Relaxed point defects in ZrNb5C5 (C2/m)

Each is one defect in a periodic cell, named by the atoms that it adds and removes. Nearby atoms may have rearranged, and its site needn't be the most stable one. Unless it was free, the lattice is the bulk crystal's, which may come from another functional.

O in place of one C atom (C29Nb30OZr6), relaxed in r2SCAN:
66
Lattice="-3.0024 6.8044 -6.0075 -6.0047 0 -12.015 -10.0402 0 0.0092" pbc="T T T"
C -13.022 4.539 -15.977
Nb -12.944 6.794 -16.023
Nb -15.037 4.537 -15.007
C -17.043 4.515 -14.044
Nb -12.101 4.55 -14.002
Nb -7.075 6.791 -13.993
Nb -13.922 2.27 -13.035
C -8.972 2.27 -13.021
C -13.996 4.523 -13.024
Nb -8.97 4.527 -12.968
Nb -13.994 6.799 -12.974
Zr -16.041 0.001 -12.004
C -11.021 0.003 -12.009
O -16.041 2.27 -12.005
Zr -11.021 2.27 -12.009
Zr -16.041 4.54 -12.004
C -11.021 4.538 -12.009
C -16.041 6.787 -12.004
Zr -11.021 6.799 -12.009
Nb -13.072 0.014 -11.05
Nb -13.072 4.527 -11.05
C -8.046 0.017 -10.994
C -13.07 2.27 -10.997
Nb -8.121 2.27 -10.984
C -8.046 4.523 -10.994
Nb -8.048 6.799 -11.044
C -4.999 0.026 -9.974
C -10.004 2.27 -9.975
C -4.999 4.515 -9.974
Nb -9.941 4.551 -10.016
Nb -14.967 6.791 -10.025
Nb -14.901 2.27 -9.928
Nb -7.006 0.004 -9.011
Nb -11.982 2.27 -9.008
Nb -7.005 4.536 -9.011
C -9.02 0.002 -8.041
C -14.04 2.27 -8.043
Nb -9.09 2.27 -7.981
C -9.02 4.539 -8.041
Nb -4.073 4.554 -7.985
Nb -9.098 6.795 -7.995
C -5.959 0 -7.013
C -10.98 2.27 -7.016
Nb -10.992 4.546 -6.967
C -5.959 4.54 -7.013
Nb -5.98 2.27 -6.949
Zr -13.039 2.27 -5.997
C -8.019 2.27 -6.001
Zr -8.019 4.546 -6.002
C -13.039 4.558 -5.997
Nb -10.058 2.27 -5.055
C -10.078 0 -4.99
C -5.058 2.27 -4.987
C -10.078 4.541 -4.99
Nb -5.046 4.546 -5.036
C -7.018 0.002 -3.962
Nb -6.947 2.27 -4.022
C -1.997 2.27 -3.96
Nb -11.965 4.554 -4.017
Nb -9.032 0.004 -2.992
Nb -4.055 2.27 -2.995
Nb -1.136 2.27 -2.075
C -11.038 0.026 -2.029
C -6.033 2.27 -2.028
C -7.991 0.017 -1.009
Nb -2.965 0.014 -0.953

As in place of one C atom (AsC29Nb30Zr6), relaxed in r2SCAN:
66
Lattice="-3.0024 6.8044 -6.0075 -6.0047 0 -12.015 -10.0402 0 0.0092" pbc="T T T"
C -13.032 4.537 -15.976
Nb -15.042 4.528 -15.01
C -17.051 4.516 -14.048
Nb -12.114 4.529 -14.002
C -8.98 2.207 -13.03
Nb -14.011 2.266 -12.968
C -13.987 4.528 -13.014
Nb -8.981 4.354 -12.939
Zr -11.041 2.259 -12.006
C -6.01 2.264 -12.013
C -11.019 4.53 -12.01
Zr -6.008 4.534 -12.016
Nb -13.06 0 -11.069
C -8.103 0 -11.057
C -13.088 2.271 -11.002
Nb -8.046 2.258 -11.038
Nb -13.08 4.529 -11.041
C -8.062 4.512 -10.978
Nb -9.995 0 -10.023
C -5.005 0 -9.973
Nb -14.962 2.263 -10.016
C -10.03 2.267 -9.968
Nb -9.958 4.521 -10.014
C -5.006 4.531 -9.971
Nb -7.143 0 -9.176
Nb -12.04 2.276 -9.003
Nb -7.025 4.548 -9.021
Nb -13.747 0 -8.154
C -9.024 0 -8.056
C -14.049 2.289 -8.04
Nb -9.112 2.275 -7.994
C -9.035 4.528 -8.038
Nb -4.077 4.547 -8.003
As -5.865 0 -7.063
Nb -10.998 0 -6.973
C -10.985 2.277 -7.007
Nb -11.009 4.538 -6.961
C -5.978 4.598 -7.023
Nb -5.979 2.45 -6.932
C -13.022 0 -5.995
C -8.016 2.274 -6.003
Zr -3.005 2.27 -6.008
Zr -8.039 4.545 -5.999
C -3.008 4.54 -6.005
Zr -8.122 0 -5.943
C -10.092 0 -4.964
Nb -10.078 2.275 -5.034
C -5.06 2.292 -4.971
C -10.086 4.533 -4.994
Nb -5.044 4.546 -5.03
Nb -4.94 0 -4.773
Nb -11.966 0 -4.018
C -7.028 0 -3.953
Nb -6.955 2.284 -4.007
C -2.003 2.273 -3.963
Nb -11.96 4.542 -4.008
Nb -9.031 0 -2.98
Nb -4.023 2.257 -3.013
C -11.043 0 -2.038
Nb -6.101 0 -1.98
C -6.033 2.277 -2.031
Nb -1.075 2.258 -1.995
C -7.999 0 -1.017
Nb -2.986 0 -0.972
Zr -10.035 0 -0.006
C -5.035 0 -0.003

S in place of one C atom (C29Nb30SZr6), relaxed in r2SCAN:
66
Lattice="-3.0024 6.8044 -6.0075 -6.0047 0 -12.015 -10.0402 0 0.0092" pbc="T T T"
Nb -16.061 6.799 -17.054
C -11.068 6.802 -17.004
C -13.027 4.534 -15.977
Nb -12.955 6.79 -16.023
Nb -15.031 4.545 -15.016
Nb -10.021 6.795 -15.013
C -17.05 4.531 -14.05
Nb -12.096 4.551 -14.005
Nb -13.861 2.268 -13.027
C -9.007 2.268 -13.038
C -13.984 4.539 -13.025
Nb -8.991 4.541 -12.975
Zr -11.025 2.268 -12.01
S -6.005 2.268 -12.015
C -11.025 4.54 -12.01
Zr -6.005 4.678 -12.015
Zr -11.025 6.802 -12.01
C -13.042 2.268 -10.983
Nb -8.189 2.268 -10.994
Nb -13.059 4.541 -11.046
C -8.065 4.539 -10.996
C -5 0.005 -9.971
C -10.05 2.268 -9.954
C -5 4.531 -9.971
Nb -9.953 4.551 -10.016
Nb -14.857 2.268 -9.905
Nb -11.99 2.268 -8.996
Nb -7.019 4.545 -9.005
Nb -12.028 6.795 -9.008
C -9.022 0.002 -8.044
Nb -4.085 0.002 -7.993
C -14.036 2.268 -8.008
Nb -9.095 2.268 -7.984
C -9.022 4.534 -8.044
Nb -4.085 4.534 -7.993
Nb -9.094 6.79 -7.998
Nb -10.981 0.01 -6.971
C -5.97 0.003 -7.017
C -10.977 2.268 -7.011
Nb -5.989 2.268 -6.957
Nb -10.981 4.527 -6.971
C -5.97 4.533 -7.017
C -10.982 6.802 -7.017
Nb -5.988 6.799 -6.967
C -3.002 0.034 -6.007
C -8.022 2.268 -6.003
Zr -3.002 2.268 -6.007
Zr -8.022 4.539 -6.003
C -3.002 4.503 -6.007
Zr -3.002 6.663 -6.007
C -8.022 6.801 -6.003
C -10.075 0.003 -4.989
Nb -5.064 0.01 -5.034
Nb -10.056 2.268 -5.049
C -5.068 2.268 -4.995
C -10.075 4.533 -4.989
Nb -5.064 4.527 -5.034
Nb -11.96 0.002 -4.013
C -7.023 0.002 -3.962
Nb -6.95 2.268 -4.022
C -2.009 2.268 -3.998
Nb -11.96 4.534 -4.013
Nb -4.055 2.268 -3.01
C -5.995 2.268 -2.052
Nb -1.188 2.268 -2.101
C -11.045 0.005 -2.035

N in place of one C atom (C29NNb30Zr6), relaxed in r2SCAN:
66
Lattice="-3.0024 6.8044 -6.0075 -6.0047 0 -12.015 -10.0402 0 0.0092" pbc="T T T"
C -13.021 4.538 -15.975
Nb -15.035 4.541 -15.01
C -17.042 4.527 -14.045
Nb -12.103 4.54 -14.001
Nb -7.077 6.802 -13.998
Nb -13.974 2.27 -12.991
C -8.967 2.27 -13.023
C -13.991 4.531 -13.022
Nb -8.975 4.536 -12.973
Nb -13.999 6.801 -12.97
Zr -16.041 0.024 -12.004
C -11.021 0.003 -12.009
N -16.041 2.27 -12.004
Zr -11.021 2.27 -12.009
Zr -16.041 4.517 -12.004
C -11.021 4.538 -12.009
C -16.041 6.797 -12.004
Nb -13.067 0.004 -11.045
C -8.051 0.01 -10.996
C -13.075 2.27 -10.995
Nb -8.068 2.27 -11.028
Nb -13.067 4.536 -11.045
C -8.051 4.531 -10.996
Nb -8.043 6.801 -11.048
Nb -9.94 0 -10.017
C -5 0.014 -9.973
Nb -14.942 2.27 -9.992
C -10.008 2.27 -9.971
Nb -9.94 4.541 -10.017
C -5 4.527 -9.973
Nb -14.965 6.801 -10.02
Nb -7.007 -0.001 -9.008
Nb -12.012 2.27 -9.007
Nb -7.007 4.541 -9.008
Nb -12.033 6.804 -9.002
C -9.021 0.003 -8.043
C -14.044 2.27 -8.045
Nb -9.097 2.27 -7.987
C -9.021 4.538 -8.043
Nb -4.075 4.543 -7.991
C -5.96 0.001 -7.016
C -10.981 2.27 -7.015
Nb -5.974 2.27 -6.962
Nb -10.997 4.544 -6.963
C -5.96 4.539 -7.016
Zr -8.019 0 -6.002
Zr -13.039 2.27 -5.997
C -8.019 2.27 -6.001
C -13.039 4.548 -5.997
Zr -8.019 4.541 -6.002
C -10.077 0.001 -4.987
Nb -10.064 2.27 -5.042
C -5.056 2.27 -4.988
C -10.077 4.539 -4.987
Nb -5.041 4.544 -5.041
C -7.016 0.003 -3.96
Nb -6.941 2.27 -4.016
C -1.993 2.27 -3.957
Nb -11.963 4.544 -4.012
Nb -4.024 2.27 -2.996
C -11.037 0.014 -2.03
Nb -6.098 0 -1.986
C -6.029 2.27 -2.032
Nb -1.095 2.27 -2.011
C -7.986 0.01 -1.007
Nb -2.971 0.004 -0.958

P in place of one C atom (C29Nb30PZr6), relaxed in r2SCAN:
66
Lattice="-3.0024 6.8044 -6.0075 -6.0047 0 -12.015 -10.0402 0 0.0092" pbc="T T T"
C -13.03 4.536 -15.975
Nb -15.041 4.533 -15.01
C -17.043 4.516 -14.051
Nb -7.082 2.264 -14.007
Nb -12.112 4.533 -14.001
C -8.976 2.227 -13.028
Nb -14.005 2.266 -12.971
C -13.988 4.53 -13.017
Nb -8.975 4.405 -12.947
Zr -11.035 2.262 -12.007
C -6.006 2.266 -12.015
C -11.024 4.531 -12.007
Zr -6.003 4.533 -12.014
Nb -13.064 0 -11.062
C -8.09 0 -11.04
C -13.085 2.27 -10.999
Nb -8.045 2.261 -11.038
Nb -13.077 4.528 -11.041
C -8.058 4.515 -10.979
Nb -9.979 0 -10.023
C -4.997 0 -9.985
Nb -14.961 2.265 -10.018
C -10.028 2.268 -9.967
Nb -9.954 4.525 -10.014
C -5.004 4.533 -9.971
Nb -7.101 0 -9.146
Nb -12.039 2.272 -9.002
Nb -7.022 4.546 -9.017
Nb -13.88 0 -8.097
C -9.027 0 -8.053
C -14.04 2.289 -8.043
Nb -9.11 2.271 -7.994
C -9.03 4.531 -8.041
Nb -4.079 4.541 -8
P -5.92 0 -7.054
Nb -11.005 0 -6.971
C -10.985 2.275 -7.01
Nb -11.003 4.539 -6.964
C -5.974 4.577 -7.02
Nb -5.972 2.399 -6.939
C -13.02 0 -5.994
C -8.021 2.274 -6
Zr -3.001 2.272 -6.007
Zr -8.033 4.542 -6
C -3.003 4.539 -6.008
Zr -8.113 0 -5.95
C -10.094 0 -4.969
Nb -10.075 2.277 -5.034
C -5.056 2.29 -4.972
C -10.083 4.535 -4.992
Nb -5.043 4.543 -5.03
Nb -4.973 0 -4.869
Nb -11.967 0 -4.012
C -7.029 0 -3.953
Nb -6.952 2.279 -4.006
C -2.002 2.272 -3.963
Nb -11.958 4.539 -4.011
Nb -9.031 0 -2.982
Nb -4.019 2.258 -3.01
C -11.044 0 -2.036
Nb -6.098 0 -1.985
C -6.028 2.274 -2.033
C -7.991 0 -1.013
Nb -2.981 0 -0.968
Zr -10.035 0 -0.006
C -5.03 0 -0.001

B in place of one C atom (BC29Nb30Zr6), relaxed in r2SCAN:
66
Lattice="-3.0024 6.8044 -6.0075 -6.0047 0 -12.015 -10.0402 0 0.0092" pbc="T T T"
C -11.069 6.799 -17.004
C -13.025 4.539 -15.976
Nb -12.946 6.8 -16.027
C -8.002 6.797 -15.977
Nb -15.034 4.522 -15.01
C -17.05 4.544 -14.051
C -12.027 6.802 -14.052
Nb -12.106 4.54 -14.002
Nb -7.09 6.804 -14.011
Nb -13.977 2.268 -12.976
C -8.976 2.268 -13.031
C -13.983 4.542 -13.024
Nb -8.982 4.534 -12.969
Zr -11.025 2.268 -12.01
B -6.005 2.268 -12.015
C -11.025 4.538 -12.01
Zr -6.005 4.569 -12.015
Nb -13.068 0.002 -11.052
Nb -13.068 4.534 -11.052
C -13.074 2.268 -10.99
Nb -8.072 2.268 -11.045
C -8.067 4.542 -10.997
Nb -14.95 2.268 -9.994
C -10.034 2.268 -9.963
Nb -9.944 4.54 -10.019
C -5 4.544 -9.97
Nb -14.959 6.804 -10.01
C -10.023 6.802 -9.969
Nb -7.016 0.014 -9.011
Nb -12.032 2.268 -9
Nb -7.016 4.522 -9.011
C -14.036 2.268 -8.033
Nb -9.102 2.268 -7.995
C -9.024 4.539 -8.045
Nb -4.088 4.537 -8.004
C -14.048 6.797 -8.044
Nb -9.103 6.8 -7.994
Nb -10.993 0.005 -6.96
C -5.969 0 -7.021
C -10.986 2.268 -7.013
Nb -5.984 2.268 -6.964
Nb -10.993 4.532 -6.96
C -5.969 4.537 -7.021
C -10.981 6.799 -7.017
Zr -8.022 0 -6.003
C -3.002 0.002 -6.007
C -8.022 2.268 -6.003
Zr -3.002 2.268 -6.007
Zr -8.022 4.536 -6.003
C -3.002 4.534 -6.007
C -8.022 6.803 -6.003
Zr -3.002 6.772 -6.007
C -10.076 0 -4.985
Nb -5.052 0.005 -5.046
Nb -10.061 2.268 -5.041
C -5.058 2.268 -4.992
C -10.076 4.537 -4.985
Nb -5.052 4.532 -5.046
Nb -6.943 2.268 -4.011
C -2.009 2.268 -3.973
Nb -11.957 4.537 -4.002
Nb -9.029 0.014 -2.995
Nb -4.013 2.268 -3.006
C -6.011 2.268 -2.043
Nb -1.094 2.268 -2.012
Nb -2.977 0.002 -0.954

Si in place of one C atom (C29Nb30SiZr6), relaxed in r2SCAN:
66
Lattice="-3.0024 6.8044 -6.0075 -6.0047 0 -12.015 -10.0402 0 0.0092" pbc="T T T"
C -13.029 4.53 -15.982
Nb -15.025 4.546 -15.011
Nb -7.088 2.269 -14.002
C -17.042 4.522 -14.033
Nb -12.107 4.526 -14.008
Nb -13.993 2.27 -12.985
C -8.963 2.27 -13.025
C -13.99 4.538 -13.026
Nb -8.985 4.541 -12.963
C -16.041 2.277 -12.016
Zr -11.017 2.281 -12.019
C -11.025 4.537 -12.007
Zr -6.003 4.532 -12.009
Nb -12.969 0 -11.131
Nb -13.051 4.553 -11.067
C -8.083 0 -11.005
C -13.061 2.29 -11.01
Nb -8.052 2.262 -11.044
C -8.065 4.532 -10.995
Nb -9.969 0 -10.029
C -10.027 2.274 -9.974
Nb -14.929 2.414 -10.032
Nb -9.951 4.529 -10.019
C -5.001 4.571 -9.972
Si -5.031 0 -9.942
Nb -12.023 2.258 -9.004
Nb -7.026 4.55 -9.009
Nb -7.183 0 -8.922
C -9.021 4.532 -8.052
C -9.089 0 -8.02
C -14.04 2.283 -8.026
Nb -9.105 2.279 -8
Nb -4.085 4.536 -7.995
Nb -4.014 0 -7.825
Nb -10.995 0 -6.963
C -5.973 0 -6.973
C -10.987 2.267 -7.018
Nb -5.982 2.263 -6.956
Nb -10.991 4.535 -6.977
C -5.961 4.534 -7.017
Zr -8.028 0 -5.983
C -2.999 0 -5.963
C -8.022 2.268 -6
Zr -3.001 2.273 -6.002
C -13.039 4.528 -6.008
Zr -8.015 4.523 -6.012
Nb -10.048 2.251 -5.06
C -10.077 0 -4.988
Nb -5.066 0 -4.995
C -5.063 2.272 -4.987
C -10.059 4.514 -5.003
Nb -5.049 4.542 -5.037
Nb -11.961 0 -4.005
C -7.024 0 -3.963
C -1.998 2.234 -3.964
Nb -6.948 2.276 -4.011
Nb -11.927 4.391 -4.024
Nb -9.006 0 -3.017
Nb -4.024 2.254 -3.002
C -11.045 0 -2.06
Nb -6.087 0 -2.011
C -6.019 2.273 -2.045
C -7.977 0 -1.041
Nb -2.995 0 -0.962
Zr -10.084 0 -0.117
C -4.994 0 -0.019

F in place of one C atom (C29FNb30Zr6), relaxed in r2SCAN:
66
Lattice="-3.0024 6.8044 -6.0075 -6.0047 0 -12.015 -10.0402 0 0.0092" pbc="T T T"
C -13.027 4.537 -15.98
Nb -17.966 4.563 -16.027
Nb -12.954 6.781 -16.023
Nb -15.038 4.517 -15.003
C -17.044 4.501 -14.041
Nb -12.098 4.56 -14.006
Nb -7.086 6.778 -14.002
Nb -13.865 2.268 -13.078
C -8.977 2.268 -13.023
C -13.998 4.517 -13.027
Nb -8.967 4.511 -12.961
Nb -13.988 6.802 -12.979
C -8.967 6.801 -13.022
Zr -11.025 2.268 -12.01
F -6.005 2.268 -12.015
C -11.025 4.538 -12.01
Zr -6.005 4.621 -12.015
Zr -11.025 6.791 -12.01
C -6.005 6.79 -12.015
Nb -13.083 0.025 -11.06
Nb -13.083 4.511 -11.06
C -8.051 0.019 -10.994
C -13.073 2.268 -10.998
C -8.051 4.517 -10.994
C -13.082 6.801 -10.999
Nb -8.062 6.802 -11.042
Nb -8.185 2.268 -10.943
C -5.005 0.035 -9.98
C -10.016 2.268 -9.975
C -5.005 4.501 -9.98
Nb -9.952 4.56 -10.015
Nb -14.964 6.778 -10.019
Nb -14.873 2.268 -9.861
Nb -7.011 0.02 -9.018
Nb -11.97 2.268 -9.008
Nb -7.011 4.517 -9.018
C -9.022 -0.001 -8.041
C -14.032 2.268 -8.032
Nb -9.093 2.268 -7.976
C -9.022 4.537 -8.041
Nb -4.083 4.563 -7.994
Nb -9.095 6.781 -7.998
C -10.985 2.268 -7.018
Nb -10.986 4.539 -6.971
C -5.965 4.539 -7.014
Nb -5.99 2.268 -6.939
C -8.022 2.268 -6.003
Zr -3.002 2.268 -6.007
Zr -8.022 4.549 -6.003
C -3.002 4.55 -6.007
Zr -3.002 6.72 -6.007
C -8.022 6.803 -6.003
Nb -10.055 2.268 -5.067
C -5.06 2.268 -4.988
C -10.08 4.539 -4.992
Nb -5.059 4.539 -5.034
C -7.023 -0.001 -3.965
Nb -6.952 2.268 -4.03
C -2.013 2.268 -3.974
Nb -9.034 0.02 -2.988
Nb -4.075 2.268 -2.998
Nb -1.172 2.268 -2.145
C -11.039 0.035 -2.026
C -6.029 2.268 -2.031
C -7.994 0.019 -1.012
Nb -2.962 0.025 -0.946

Se in place of one C atom (C29Nb30SeZr6), relaxed in r2SCAN:
66
Lattice="-3.0024 6.8044 -6.0075 -6.0047 0 -12.015 -10.0402 0 0.0092" pbc="T T T"
C -13.033 4.538 -15.978
Nb -15.05 4.53 -15.011
C -7.024 4.522 -14.052
Nb -12.117 4.525 -14.001
C -8.985 2.197 -13.033
Nb -14.015 2.266 -12.965
C -13.987 4.526 -13.011
Nb -8.987 4.324 -12.947
Zr -11.045 2.257 -12.006
C -6.013 2.263 -12.011
C -11.012 4.534 -12.018
Zr -6.012 4.537 -12.018
Nb -13.061 0 -11.066
C -8.103 0 -11.053
C -13.091 2.273 -11.004
Nb -8.05 2.262 -11.04
Nb -13.083 4.531 -11.041
C -8.065 4.514 -10.983
Nb -10.005 0 -10.018
C -5.018 0 -9.954
Nb -14.968 2.264 -10.013
C -10.031 2.266 -9.97
Nb -9.957 4.52 -10.021
C -5.006 4.531 -9.973
Nb -7.163 0 -9.178
Nb -12.047 2.275 -9.003
Nb -7.028 4.551 -9.029
Nb -13.662 0 -8.195
C -9.018 0 -8.052
Nb -9.115 2.28 -7.994
C -4.021 2.283 -8.045
C -9.04 4.527 -8.038
Nb -4.072 4.55 -8.004
Se -5.811 0 -7.057
Nb -10.995 0 -6.976
C -10.985 2.278 -7.004
Nb -11.012 4.539 -6.958
C -5.982 4.607 -7.026
Nb -5.985 2.48 -6.94
C -13.037 0 -6
C -8.01 2.27 -6.01
Zr -3.01 2.267 -6.01
Zr -8.042 4.547 -5.999
C -3.011 4.541 -6.003
Zr -8.123 0 -5.942
C -10.084 0 -4.963
Nb -10.081 2.273 -5.033
C -5.062 2.29 -4.975
C -10.088 4.532 -4.996
Nb -5.047 4.543 -5.033
Nb -4.909 0 -4.702
Nb -11.961 0 -4.019
C -7.025 0 -3.958
Nb -6.955 2.285 -4.013
C -2.003 2.274 -3.966
Nb -11.966 4.541 -4.006
Nb -9.031 0 -2.98
Nb -4.025 2.253 -3.022
C -11.041 0 -2.039
Nb -6.104 0 -1.976
C -6.037 2.277 -2.03
Nb -1.07 2.254 -1.996
C -8.008 0 -1.018
Nb -2.983 0 -0.964
Zr -10.036 0 -0.005
C -5.037 0 -0.003
